Relaxed crystal structures

BaSbO2I (Cmcm), relaxed in r2SCAN:
{"group": "Cmcm", "cell": {"a": 6.054, "b": 14.555, "c": 5.646}, "sites": [["Ba", "4c", 0, 0.1066, 0.25], ["Sb", "4c", 0, 0.4387, 0.25], ["O", "8e", 0.2879, 0, 0], ["I", "4c", 0, 0.7501, 0.25]]}
